Relaxed crystal structures

LaHg2Bi (P4/mmm), relaxed in r2SCAN+rVV10:
{"group": "P4/mmm", "cell": {"a": 4.639, "c": 5.136}, "sites": [["La", "1a", 0, 0, 0], ["Hg", "2e", 0, 0.5, 0.5], ["Bi", "1c", 0.5, 0.5, 0]]}

LaBiSb (P4/nmm), relaxed in r2SCAN+rVV10:
{"group": "P4/nmm", "origin": 2, "cell": {"a": 4.399, "c": 9.797}, "sites": [["La", "2c", 0.25, 0.25, 0.2647], ["Sb", "2a", 0.75, 0.25, 0], ["Bi", "2c", 0.25, 0.25, 0.6131]]}

LiLaBi3 (Pbcm), relaxed in r2SCAN+rVV10:
{"group": "Pbcm", "cell": {"a": 14.075, "b": 6.352, "c": 6.526}, "sites": [["Li", "4c", 0.107, 0.25, 0], ["La", "4d", 0.3122, 0.511, 0.25], ["Bi", "4c", 0.4968, 0.25, 0], ["Bi", "4d", 0.0746, 0.7014, 0.25], ["Bi", "4d", 0.2455, 0.0046, 0.25]]}

La5Ge2Bi2 (Cmce), relaxed in r2SCAN+rVV10:
{"group": "Cmce", "cell": {"a": 16.165, "b": 8.437, "c": 8.467}, "sites": [["La", "4a", 0, 0, 0], ["La", "16g", 0.1267, 0.1644, 0.3376], ["Ge", "8f", 0, 0.1422, 0.6417], ["Bi", "8d", 0.2049, 0, 0]]}

La3Ni3Bi (P63/m), relaxed in r2SCAN+rVV10:
{"group": "P6_3/m", "cell": {"a": 9.62, "c": 4.239}, "sites": [["La", "6h", 0.371, 0.0605, 0.25], ["Ni", "6h", 0.0167, 0.8639, 0.25], ["Bi", "2c", "1/3", "2/3", 0.25]]}

La3Ni3Bi (Cmcm), relaxed in r2SCAN+rVV10:
{"group": "Cmcm", "cell": {"a": 4.222, "b": 10.48, "c": 14.399}, "sites": [["La", "8f", 0, 0.2926, 0.1055], ["La", "4c", 0, 0.0155, 0.25], ["Ni", "8f", 0, 0.5982, 0.1107], ["Ni", "4c", 0, 0.724, 0.25], ["Bi", "4a", 0, 0, 0]]}

LaSnBi (Cmcm), relaxed in r2SCAN+rVV10:
{"group": "Cmcm", "cell": {"a": 4.634, "b": 17.323, "c": 4.515}, "sites": [["La", "4c", 0, 0.1035, 0.25], ["Bi", "4c", 0, 0.4306, 0.25], ["Sn", "4c", 0, 0.7494, 0.25]]}
